Relaxed structures: P31c Si3N4(10-10) on R-3m NaLuS2(10-14)

2 cells of Si3N4(10-10) on 3 of NaLuS2(10-14), with [1-210] along [20-2-1]; the film is strained by +3.3% and +2.2% in the plane and −1.7% along its normal. The learned potential PET-MAD placed the film on the substrate, for up to three pairs of terminations. DFT then relaxed up to 6 Å on each side of the interface, with the rest of the substrate held and the rest of the film rigid, and the same atoms of each slab alone.

The interface (21 Lu, 96 N, 21 Na, 42 S and 72 Si atoms), relaxed in r2SCAN+rVV10:
252
Lattice="0 7.9165 0 -11.5945 0 0 0 0 51.2" pbc="T T F"
S -9.658 6.633 6.823
S -5.793 6.633 6.823
S -1.929 6.633 6.823
Na -11.59 4.527 6.939
Na -7.726 4.527 6.939
Na -3.861 4.527 6.939
S -9.66 2.329 7.051
S -5.795 2.329 7.051
S -1.93 2.329 7.051
Lu -11.592 0.44 7.151
Lu -7.728 0.44 7.151
Lu -3.863 0.44 7.151
S -11.593 0.579 9.72
S -7.728 0.579 9.72
S -3.864 0.579 9.72
Lu -9.661 2.466 9.723
Lu -5.797 2.466 9.723
Lu -1.932 2.466 9.723
Na -9.662 6.378 9.704
Na -5.797 6.378 9.704
Na -1.933 6.378 9.704
S -7.729 4.301 9.82
S -3.864 4.301 9.82
S 0 4.301 9.82
S -9.662 2.478 12.418
S -5.797 2.478 12.418
S -1.932 2.478 12.418
Na -7.73 0.369 12.506
Na -3.865 0.369 12.506
Na 0 0.369 12.506
Lu -7.73 4.328 12.506
Lu -3.865 4.328 12.506
Lu 0 4.328 12.506
S -9.662 6.177 12.595
S -5.797 6.177 12.595
S -1.932 6.177 12.595
S -7.73 4.365 15.183
S -3.865 4.365 15.183
S 0 4.365 15.183
Na -9.662 2.256 15.271
Na -5.797 2.256 15.271
Na -1.932 2.256 15.271
Lu -9.662 6.214 15.271
Lu -5.797 6.214 15.271
Lu -1.932 6.214 15.271
S -7.73 0.148 15.359
S -3.865 0.148 15.359
S 0 0.148 15.359
S -9.662 6.252 17.947
S -5.797 6.252 17.947
S -1.932 6.252 17.947
Lu -7.73 0.185 18.035
Lu -3.865 0.185 18.035
Lu 0 0.185 18.035
Na -7.73 4.143 18.035
Na -3.865 4.143 18.035
Na 0 4.143 18.035
S -9.662 2.034 18.124
S -5.797 2.034 18.124
S -1.932 2.034 18.124
S -7.704 0.203 20.692
S -0.002 0.206 20.665
Lu -9.602 2.056 20.734
Na -9.623 5.967 20.748
S -3.887 0.202 20.751
Lu -1.976 2.027 20.799
S -0.024 3.869 20.806
Na -5.828 5.989 20.808
Na -1.937 6.033 20.752
Lu -5.802 2.103 20.876
S -7.719 3.868 20.999
S -3.849 3.933 21.122
Lu -11.487 3.826 23.343
S -9.721 1.939 23.36
Na -11.462 7.913 23.382
Na -7.907 7.866 23.438
S -1.853 2.035 23.472
S -9.681 5.612 23.466
S -5.845 2.092 23.595
S -1.603 5.82 23.663
S -6.016 5.826 23.753
Lu -3.806 3.644 23.895
Na -3.875 0.043 23.977
Lu -7.987 3.708 24.001
Si -0.995 6.342 25.684
Si -6.581 6.415 25.724
N -9.002 3.474 26.103
N -3.487 3.491 26.124
N -8.272 6.184 26.127
N -0.959 0.104 26.315
N -6.729 0.167 26.337
N -2.609 6.178 26.285
N -11.199 5.589 26.363
Si -9.501 5.027 26.49
N -5.357 5.659 26.585
N -9.654 0.814 26.728
N -3.883 0.817 26.734
Si -3.761 5.02 26.723
Si -8.326 7.697 26.98
Si -2.549 7.72 27.047
Si -11.261 0.648 27.379
Si -5.48 0.654 27.437
Si -9.448 2.441 27.417
Si -3.717 2.436 27.457
N -11.203 2.297 28.024
N -5.415 2.278 28.103
Si -11.28 5.693 28.131
N -9.707 4.991 28.294
Si -5.483 5.706 28.302
N -3.918 4.954 28.488
N -1.08 4.824 28.639
N -11.277 7.339 28.627
N -8.196 2.202 28.705
N -2.396 2.204 28.681
N -6.89 4.813 28.688
N -8.287 7.309 28.663
N -2.492 7.325 28.712
N -5.481 7.364 28.693
Si -6.682 3.099 29.032
Si -0.869 3.105 28.997
Si -8.352 5.654 29.15
Si -2.521 5.667 29.195
Si -8.328 0.745 29.704
Si -2.525 0.769 29.725
Si -11.248 7.685 30.297
Si -5.457 7.712 30.343
N -9.778 0.657 30.678
N -6.888 0.699 30.715
N -3.98 0.681 30.69
N -1.071 0.704 30.698
N -0.613 3.362 30.739
N -6.402 3.36 30.759
N -8.27 5.574 30.886
N -2.449 5.592 30.913
N -11.153 6.153 31.187
N -5.356 6.153 31.187
Si -6.673 4.987 31.426
Si -0.876 4.987 31.426
Si -6.674 2.002 31.819
Si -0.877 2.002 31.819
Si -9.573 5.96 31.977
Si -3.775 5.96 31.977
Si -9.576 1.027 32.365
Si -3.779 1.027 32.365
N -8.258 2.191 32.605
N -2.461 2.191 32.605
N -11.139 1.65 32.911
N -5.342 1.65 32.911
N -9.261 7.341 32.998
N -3.463 7.341 32.998
N -6.886 4.589 33.11
N -1.089 4.589 33.11
N -9.775 4.657 33.128
N -3.978 4.657 33.128
Si -8.359 3.701 33.499
Si -2.562 3.701 33.499
Si -11.253 4.715 34.089
Si -5.456 4.715 34.089
Si -11.254 1.709 34.648
Si -5.457 1.709 34.648
Si -9.591 7.107 34.684
Si -3.794 7.107 34.684
N -11.157 6.29 34.887
N -5.36 6.29 34.887
N -9.787 0.874 35.181
N -6.889 0.875 35.208
N -3.99 0.874 35.181
N -1.092 0.875 35.208
N -11.256 3.366 35.191
N -8.359 3.362 35.195
N -5.459 3.366 35.191
N -2.562 3.362 35.195
N -8.258 6.288 35.504
N -2.46 6.288 35.504
Si -8.356 1.707 35.744
Si -2.559 1.707 35.744
Si -6.693 7.109 35.706
Si -0.896 7.109 35.706
Si -8.355 4.711 36.298
Si -2.558 4.711 36.298
Si -11.261 3.704 36.887
Si -5.464 3.704 36.887
N -9.788 4.59 37.275
N -3.99 4.59 37.275
N -6.881 4.659 37.262
N -1.083 4.659 37.262
N -6.363 7.341 37.392
N -0.566 7.341 37.392
N -8.24 1.649 37.481
N -2.443 1.649 37.481
N -11.153 2.194 37.782
N -5.356 2.194 37.782
Si -6.673 1.029 38.021
Si -0.876 1.029 38.021
Si -6.674 5.961 38.414
Si -0.877 5.961 38.414
Si -9.573 2.002 38.572
Si -3.775 2.002 38.572
Si -9.576 4.986 38.96
Si -3.779 4.986 38.96
N -8.258 6.149 39.2
N -2.461 6.149 39.2
N -11.139 5.609 39.506
N -5.342 5.609 39.506
N -9.261 3.383 39.593
N -3.463 3.383 39.593
N -9.776 0.695 39.668
N -6.876 0.657 39.699
N -3.979 0.695 39.668
N -1.079 0.657 39.699
Si -8.353 7.691 40.049
Si -2.556 7.691 40.049
Si -11.22 0.764 40.663
Si -5.423 0.764 40.663
Si -11.204 5.694 41.224
Si -5.407 5.694 41.224
Si -9.565 3.124 41.332
Si -3.768 3.124 41.332
N -11.093 2.231 41.618
N -5.295 2.231 41.618
N -9.741 4.849 41.741
N -3.944 4.849 41.741
N -11.184 7.34 41.727
N -5.387 7.34 41.727
N -8.382 7.356 41.718
N -2.585 7.356 41.718
N -6.769 5.031 42.026
N -0.972 5.031 42.026
N -8.298 2.321 42.235
N -2.501 2.321 42.235
Si -8.315 5.713 42.162
Si -2.518 5.713 42.162
Si -8.371 0.725 42.895
Si -2.574 0.725 42.895
Si -6.563 2.472 42.904
Si -0.765 2.472 42.904
Si -11.312 7.766 43.388
Si -5.515 7.766 43.388
N -6.818 0.848 43.612
N -1.02 0.848 43.612
Si -6.543 4.955 43.831
Si -0.746 4.955 43.831
N -9.666 0.226 43.977
N -3.868 0.226 43.977
N -8.202 5.674 43.99
N -2.405 5.674 43.99
N -6.157 3.438 44.182
N -0.36 3.438 44.182
N -11.225 6.222 44.296
N -5.428 6.222 44.296
Si -9.563 6.5 44.395
Si -3.766 6.5 44.395

The strained slab of P31c Si3N4(10-10) alone (96 N and 72 Si atoms), relaxed in r2SCAN+rVV10:
168
Lattice="0 7.9165 0 -11.5945 0 0 0 0 32" pbc="T T F"
Si -6.679 6.474 6.756
Si -0.882 6.474 6.756
N -8.338 6.197 6.892
N -2.541 6.196 6.892
N -9.082 3.419 6.998
N -3.285 3.419 6.998
N -6.78 0.197 7.204
N -0.983 0.197 7.204
N -11.117 5.655 7.19
N -5.32 5.655 7.19
Si -9.467 4.941 7.358
Si -3.67 4.941 7.358
N -9.728 0.824 7.577
N -3.931 0.824 7.577
Si -8.419 7.737 7.795
Si -2.622 7.737 7.795
Si -11.289 0.701 8.282
Si -5.491 0.701 8.282
Si -9.48 2.448 8.275
Si -3.683 2.448 8.275
N -11.215 2.301 8.941
N -5.417 2.301 8.941
Si -11.243 5.704 9.011
Si -5.446 5.704 9.011
N -9.688 5.023 9.159
N -3.891 5.023 9.159
N -6.863 4.834 9.445
N -1.065 4.834 9.445
N -8.207 2.205 9.55
N -2.41 2.205 9.55
N -11.295 7.345 9.474
N -8.295 7.322 9.465
N -5.498 7.345 9.474
N -2.498 7.322 9.465
Si -6.691 3.108 9.833
Si -0.894 3.108 9.833
Si -8.32 5.677 9.97
Si -2.523 5.676 9.97
Si -8.325 0.75 10.525
Si -2.528 0.749 10.525
Si -11.256 7.685 11.138
Si -5.459 7.684 11.138
N -9.779 0.646 11.495
N -3.982 0.646 11.495
N -6.882 0.682 11.525
N -1.085 0.682 11.525
N -6.414 3.361 11.562
N -0.617 3.361 11.562
N -8.257 5.582 11.696
N -2.459 5.581 11.696
N -11.154 6.143 11.995
N -5.357 6.143 11.995
Si -6.674 4.978 12.234
Si -0.877 4.978 12.234
Si -6.675 1.993 12.627
Si -0.878 1.993 12.627
Si -9.574 5.951 12.785
Si -3.776 5.951 12.785
Si -9.577 1.017 13.174
Si -3.78 1.017 13.174
N -8.259 2.181 13.413
N -2.462 2.181 13.413
N -11.14 1.64 13.72
N -5.343 1.64 13.72
N -9.262 7.331 13.806
N -3.465 7.331 13.806
N -9.776 4.647 13.937
N -6.887 4.579 13.918
N -3.979 4.647 13.937
N -1.09 4.579 13.918
Si -8.36 3.692 14.307
Si -2.562 3.692 14.307
Si -11.254 4.705 14.897
Si -5.457 4.705 14.897
Si -11.255 1.699 15.457
Si -5.458 1.699 15.457
Si -9.592 7.097 15.492
Si -3.795 7.097 15.492
N -11.158 6.28 15.695
N -5.361 6.28 15.695
N -9.788 0.864 15.989
N -6.89 0.865 16.017
N -3.991 0.864 15.989
N -1.093 0.865 16.017
N -11.257 3.356 16
N -8.36 3.352 16.003
N -5.46 3.356 16
N -2.563 3.352 16.003
N -8.259 6.278 16.313
N -2.461 6.278 16.313
Si -6.694 7.099 16.515
Si -0.897 7.099 16.515
Si -8.357 1.698 16.552
Si -2.56 1.698 16.552
Si -8.356 4.701 17.107
Si -2.559 4.701 17.107
Si -11.262 3.694 17.696
Si -5.465 3.694 17.696
N -9.789 4.58 18.084
N -6.882 4.649 18.071
N -3.991 4.58 18.084
N -1.084 4.649 18.071
N -6.364 7.331 18.201
N -0.567 7.331 18.201
N -8.241 1.639 18.289
N -2.444 1.639 18.289
N -11.154 2.184 18.591
N -5.357 2.184 18.591
Si -6.674 1.019 18.829
Si -0.877 1.019 18.829
Si -6.675 5.951 19.223
Si -0.878 5.951 19.223
Si -9.574 1.992 19.381
Si -3.776 1.992 19.381
Si -9.577 4.976 19.769
Si -3.78 4.976 19.769
N -8.259 6.139 20.008
N -2.462 6.139 20.008
N -11.14 5.599 20.315
N -5.343 5.599 20.315
N -9.262 3.373 20.401
N -3.465 3.373 20.401
N -6.877 0.647 20.508
N -1.08 0.647 20.508
N -9.777 0.685 20.477
N -3.98 0.685 20.477
Si -8.354 7.681 20.858
Si -2.557 7.681 20.858
Si -11.221 0.754 21.471
Si -5.424 0.754 21.471
Si -11.205 5.684 22.032
Si -5.408 5.684 22.032
Si -9.566 3.114 22.14
Si -3.769 3.114 22.14
N -11.094 2.221 22.426
N -5.296 2.221 22.426
N -9.742 4.839 22.55
N -3.945 4.839 22.55
N -11.185 7.33 22.535
N -8.383 7.347 22.526
N -5.388 7.33 22.535
N -2.586 7.347 22.526
N -6.77 5.021 22.835
N -0.973 5.021 22.835
N -8.299 2.311 23.044
N -2.502 2.311 23.044
Si -8.316 5.703 22.971
Si -2.519 5.703 22.971
Si -8.372 0.715 23.704
Si -2.575 0.715 23.704
Si -6.564 2.462 23.712
Si -0.766 2.462 23.712
Si -11.313 7.756 24.197
Si -5.516 7.756 24.197
N -6.819 0.838 24.421
N -1.021 0.838 24.421
Si -6.544 4.946 24.64
Si -0.747 4.946 24.64
N -9.667 0.216 24.786
N -3.869 0.216 24.786
N -8.203 5.664 24.799
N -2.406 5.664 24.799
N -6.159 3.428 24.99
N -0.361 3.428 24.99
N -11.226 6.212 25.105
N -5.429 6.212 25.105
Si -9.565 6.49 25.204
Si -3.767 6.49 25.204

The interface (21 Lu, 96 N, 21 Na, 42 S and 72 Si atoms), relaxed in r2SCAN+rVV10:
252
Lattice="0 7.9165 0 -11.5945 0 0 0 0 53.76" pbc="T T F"
S -9.658 6.633 7.321
S -5.793 6.633 7.321
S -1.929 6.633 7.321
Na -11.59 4.527 7.437
Na -7.726 4.527 7.437
Na -3.861 4.527 7.437
S -9.66 2.329 7.548
S -5.795 2.329 7.548
S -1.93 2.329 7.548
Lu -11.592 0.44 7.648
Lu -7.728 0.44 7.648
Lu -3.863 0.44 7.648
S -11.593 0.579 10.218
S -7.728 0.579 10.218
S -3.864 0.579 10.218
Lu -9.661 2.466 10.221
Lu -5.797 2.466 10.221
Lu -1.932 2.466 10.221
Na -9.662 6.378 10.202
Na -5.797 6.378 10.202
Na -1.933 6.378 10.202
S -7.729 4.301 10.318
S -3.864 4.301 10.318
S 0 4.301 10.318
S -9.662 2.478 12.916
S -5.797 2.478 12.916
S -1.932 2.478 12.916
Na -7.73 0.369 13.004
Na -3.865 0.369 13.004
Na 0 0.369 13.004
Lu -7.73 4.328 13.004
Lu -3.865 4.328 13.004
Lu 0 4.328 13.004
S -9.662 6.177 13.093
S -5.797 6.177 13.093
S -1.932 6.177 13.093
S -7.73 4.365 15.68
S -3.865 4.365 15.68
S 0 4.365 15.68
Na -9.662 2.256 15.769
Na -5.797 2.256 15.769
Na -1.932 2.256 15.769
Lu -9.662 6.214 15.769
Lu -5.797 6.214 15.769
Lu -1.932 6.214 15.769
S -7.73 0.148 15.857
S -3.865 0.148 15.857
S 0 0.148 15.857
S -9.662 6.252 18.445
S -5.797 6.252 18.445
S -1.932 6.252 18.445
Lu -7.73 0.185 18.533
Lu -3.865 0.185 18.533
Lu 0 0.185 18.533
Na -7.73 4.143 18.533
Na -3.865 4.143 18.533
Na 0 4.143 18.533
S -9.662 2.034 18.622
S -5.797 2.034 18.622
S -1.932 2.034 18.622
S -7.705 0.207 21.173
S -3.769 0.2 21.203
Lu -5.678 2.029 21.24
S -7.689 3.9 21.216
S -11.572 0.204 21.255
Lu -9.653 2.059 21.303
Na -9.624 6.021 21.264
Na -5.707 6 21.282
Na -1.903 5.952 21.27
Lu -1.878 2.129 21.469
S -3.793 3.882 21.556
S -11.527 3.96 21.749
Lu -7.493 3.843 23.715
S -5.807 1.922 23.836
S -9.431 2.066 23.908
S -5.737 5.654 24.003
Na -7.626 7.797 24.037
Na -3.793 7.762 23.986
Na -11.389 7.857 24.141
S -1.859 2.065 24.159
S -9.241 5.575 24.506
Lu -11.364 3.709 24.64
Lu -4.01 3.746 24.601
S -1.841 5.544 25.113
N -9.777 7.757 26.236
N -3.576 7.649 26.331
N -4.762 2.325 26.51
N -11.102 2.371 26.555
N -4.349 4.899 26.632
Si -9.594 6.149 26.642
N -10.806 5.05 26.818
Si -3.184 6.08 26.75
Si -4.482 0.827 27.046
Si -10.558 0.938 27.083
Si -4.752 3.615 27.55
Si -10.781 3.639 27.607
N -8.758 6.284 28.385
Si -7.726 2.716 28.528
N -6.267 3.588 28.542
N -2.766 6.237 28.539
Si -1.96 2.664 28.584
N -9.186 3.526 28.568
N -0.544 3.551 28.695
N -4.638 0.569 28.773
N -10.452 0.679 28.794
N -3.391 3.477 28.764
N -7.557 1.089 28.971
N -1.757 1.055 29.033
Si -8.918 7.82 29.172
Si -3.086 7.779 29.225
Si -8.943 4.987 29.552
Si -3.109 4.957 29.651
Si -5.949 0.956 29.827
Si -0.165 0.972 29.874
Si -6.012 4.002 30.227
Si -0.224 4 30.314
N -10.483 5.126 30.457
N -4.694 5.14 30.459
N -7.603 4.623 30.728
N -5.757 2.369 30.844
N -1.791 4.63 30.798
N -11.526 2.367 30.884
N -9.067 7.449 30.889
N -3.283 7.46 30.936
N -6.186 7.603 30.995
N -0.379 7.598 31.014
Si -10.565 6.623 31.353
Si -4.779 6.631 31.359
Si -7.678 7.638 31.93
Si -1.879 7.635 31.946
Si -6.046 2.12 32.541
Si -0.249 2.12 32.541
Si -7.709 4.639 32.505
Si -1.912 4.639 32.505
N -7.612 1.303 32.744
N -1.815 1.303 32.744
N -6.242 3.803 33.038
N -0.445 3.803 33.038
N -7.711 6.295 33.048
N -1.914 6.295 33.048
N -9.141 3.804 33.065
N -3.344 3.804 33.065
N -10.611 6.291 33.052
N -4.814 6.291 33.052
N -10.51 1.301 33.361
N -4.713 1.301 33.361
Si -8.946 2.122 33.563
Si -3.148 2.122 33.563
Si -10.609 4.637 33.601
Si -4.811 4.637 33.601
Si -10.608 7.64 34.155
Si -4.811 7.64 34.155
Si -7.716 6.634 34.744
Si -1.919 6.634 34.744
N -6.243 7.519 35.132
N -0.446 7.519 35.132
N -9.133 7.588 35.12
N -3.336 7.588 35.12
N -8.615 2.354 35.249
N -2.818 2.354 35.249
N -10.493 4.579 35.338
N -4.695 4.579 35.338
N -7.608 5.124 35.639
N -1.811 5.124 35.639
Si -8.925 3.959 35.878
Si -3.128 3.959 35.878
Si -8.926 0.974 36.271
Si -3.129 0.974 36.271
Si -6.028 4.932 36.429
Si -0.231 4.932 36.429
Si -6.031 7.915 36.818
Si -0.234 7.915 36.818
N -10.51 1.162 37.057
N -4.713 1.162 37.057
N -7.594 0.622 37.364
N -1.797 0.622 37.364
N -11.513 6.312 37.45
N -5.716 6.312 37.45
N -9.138 3.56 37.562
N -6.231 3.628 37.58
N -3.341 3.56 37.562
N -0.433 3.628 37.58
Si -10.611 2.673 37.951
Si -4.814 2.673 37.951
Si -7.708 3.687 38.541
Si -1.911 3.687 38.541
Si -7.709 0.68 39.1
Si -1.912 0.68 39.1
Si -6.046 6.078 39.136
Si -0.249 6.078 39.136
N -7.612 5.262 39.339
N -1.815 5.262 39.339
N -10.611 2.333 39.647
N -7.711 2.337 39.644
N -4.814 2.333 39.647
N -1.914 2.337 39.644
N -6.242 7.761 39.633
N -0.445 7.761 39.633
N -9.141 7.763 39.66
N -3.344 7.763 39.66
N -10.51 5.259 39.957
N -4.713 5.259 39.957
Si -10.609 0.679 40.196
Si -4.811 0.679 40.196
Si -8.946 6.08 40.158
Si -3.148 6.08 40.158
Si -10.608 3.682 40.751
Si -4.811 3.682 40.751
Si -7.706 2.672 41.327
Si -1.909 2.672 41.327
N -6.228 3.544 41.735
N -0.43 3.544 41.735
N -9.117 3.631 41.706
N -3.32 3.631 41.706
N -8.64 6.324 41.847
N -2.843 6.324 41.847
N -10.512 0.632 41.942
N -4.715 0.632 41.942
N -7.615 1.165 42.216
N -1.817 1.165 42.216
Si -8.923 0.031 42.461
Si -3.126 0.031 42.461
Si -8.875 4.916 42.853
Si -3.077 4.916 42.853
Si -6.071 0.961 43.058
Si -0.273 0.961 43.058
Si -6.034 3.905 43.423
Si -0.237 3.905 43.423
N -10.488 5.066 43.662
N -4.691 5.066 43.662
N -7.576 4.558 43.93
N -1.779 4.558 43.93
N -11.588 2.325 44.097
N -5.791 2.325 44.097
Si -10.652 6.675 44.14
Si -4.854 6.675 44.14
N -6.307 7.475 44.102
N -0.51 7.475 44.102
N -9.211 7.553 44.124
N -3.413 7.553 44.124
Si -7.832 7.579 45.294
Si -2.035 7.579 45.294
Si -6.617 2.3 45.645
Si -0.819 2.3 45.645
Si -7.463 4.855 45.683
Si -1.666 4.855 45.683
N -7.67 1.147 45.973
N -1.873 1.147 45.973
N -8.021 6.247 46.239
N -2.224 6.247 46.239
N -6.462 3.771 46.351
N -0.665 3.771 46.351

The strained slab of P31c Si3N4(10-10) alone (96 N and 72 Si atoms), relaxed in r2SCAN+rVV10:
168
Lattice="0 7.9165 0 -11.5945 0 0 0 0 33.6" pbc="T T F"
N -9.229 7.743 6.791
N -3.432 7.743 6.791
N -10.79 2.308 6.913
N -4.993 2.308 6.912
N -10.409 5.11 7.163
N -4.612 5.11 7.163
Si -10.218 0.918 7.457
Si -4.421 0.918 7.457
Si -9.38 6.279 7.505
Si -3.583 6.279 7.505
Si -10.582 3.638 7.862
Si -4.785 3.638 7.862
Si -7.606 2.727 8.983
Si -1.809 2.727 8.983
N -9.059 3.531 9.036
N -3.262 3.531 9.036
N -6.171 3.613 9.022
N -0.374 3.613 9.022
N -8.544 6.299 9.042
N -2.747 6.299 9.042
N -10.318 0.623 9.213
N -4.521 0.623 9.213
N -7.434 1.118 9.475
N -1.637 1.118 9.475
Si -8.778 7.878 9.719
Si -2.981 7.878 9.719
Si -8.818 4.931 10.078
Si -3.021 4.93 10.078
Si -5.826 0.982 10.286
Si -0.029 0.982 10.286
Si -5.885 4.005 10.683
Si -0.088 4.005 10.683
N -10.366 5.138 10.922
N -4.569 5.138 10.922
N -7.473 4.61 11.21
N -1.675 4.61 11.21
N -11.402 2.383 11.304
N -5.605 2.383 11.304
N -8.97 7.518 11.413
N -3.173 7.518 11.413
N -6.062 7.612 11.445
N -0.265 7.612 11.445
Si -10.45 6.645 11.81
Si -4.652 6.645 11.81
Si -7.547 7.658 12.396
Si -1.75 7.658 12.396
Si -5.909 2.136 12.99
Si -0.111 2.136 12.99
Si -7.571 4.654 12.954
Si -1.774 4.654 12.954
N -7.474 1.319 13.193
N -1.677 1.319 13.193
N -9.004 3.82 13.514
N -6.104 3.819 13.487
N -3.206 3.82 13.514
N -0.307 3.819 13.487
N -10.473 6.307 13.501
N -7.573 6.311 13.498
N -4.676 6.307 13.501
N -1.776 6.311 13.498
N -10.372 1.316 13.811
N -4.575 1.316 13.811
Si -8.808 2.137 14.012
Si -3.011 2.137 14.012
Si -10.471 4.653 14.05
Si -4.674 4.653 14.05
Si -10.47 7.656 14.605
Si -4.673 7.656 14.605
Si -7.579 6.649 15.193
Si -1.781 6.649 15.193
N -6.105 7.535 15.582
N -0.308 7.535 15.582
N -8.995 7.604 15.569
N -3.198 7.604 15.569
N -8.478 2.37 15.698
N -2.68 2.37 15.698
N -10.355 4.594 15.787
N -4.558 4.594 15.787
N -7.471 5.139 16.088
N -1.673 5.139 16.088
Si -8.787 3.974 16.327
Si -2.99 3.974 16.327
Si -8.788 0.99 16.721
Si -2.991 0.99 16.721
Si -5.89 4.947 16.878
Si -0.093 4.947 16.878
Si -5.893 0.014 17.267
Si -0.096 0.014 17.267
N -10.372 1.177 17.506
N -4.575 1.177 17.506
N -7.456 0.637 17.813
N -1.659 0.637 17.813
N -11.375 6.328 17.899
N -5.578 6.328 17.899
N -9.001 3.576 18.011
N -6.093 3.644 18.03
N -3.203 3.576 18.011
N -0.295 3.644 18.03
Si -10.473 2.688 18.4
Si -4.676 2.688 18.4
Si -7.57 3.702 18.99
Si -1.773 3.702 18.99
Si -7.571 0.696 19.55
Si -1.774 0.696 19.55
Si -5.909 6.094 19.585
Si -0.111 6.094 19.585
N -7.474 5.277 19.788
N -1.677 5.277 19.788
N -10.473 2.349 20.096
N -4.676 2.349 20.096
N -7.573 2.353 20.093
N -1.776 2.353 20.093
N -9.004 7.778 20.109
N -6.104 7.777 20.082
N -3.206 7.778 20.109
N -0.307 7.777 20.082
N -10.372 5.275 20.406
N -4.575 5.275 20.406
Si -10.471 0.694 20.645
Si -4.674 0.694 20.645
Si -8.808 6.096 20.608
Si -3.011 6.096 20.608
Si -10.47 3.698 21.2
Si -4.673 3.698 21.2
Si -7.569 2.687 21.777
Si -1.771 2.687 21.777
N -8.98 3.646 22.155
N -6.09 3.56 22.184
N -3.182 3.646 22.155
N -0.292 3.56 22.184
N -8.503 6.339 22.296
N -2.705 6.339 22.296
N -10.375 0.647 22.391
N -4.577 0.647 22.391
N -7.477 1.181 22.665
N -1.679 1.181 22.665
Si -8.785 0.047 22.91
Si -2.988 0.047 22.91
Si -8.737 4.932 23.302
Si -2.94 4.932 23.302
Si -5.933 0.976 23.508
Si -0.136 0.976 23.508
Si -5.896 3.921 23.872
Si -0.099 3.921 23.872
N -10.35 5.082 24.111
N -4.553 5.082 24.111
N -7.438 4.573 24.379
N -1.641 4.573 24.379
N -11.45 2.341 24.547
N -5.653 2.341 24.547
Si -10.514 6.69 24.589
Si -4.716 6.69 24.589
N -6.17 7.491 24.552
N -0.372 7.491 24.552
N -9.073 7.568 24.573
N -3.276 7.568 24.573
Si -7.695 7.595 25.743
Si -1.897 7.595 25.743
Si -6.479 2.316 26.094
Si -0.682 2.316 26.094
Si -7.325 4.871 26.132
Si -1.528 4.871 26.132
N -7.533 1.162 26.422
N -1.735 1.162 26.422
N -7.883 6.262 26.688
N -2.086 6.262 26.688
N -6.324 3.787 26.8
N -0.527 3.787 26.8
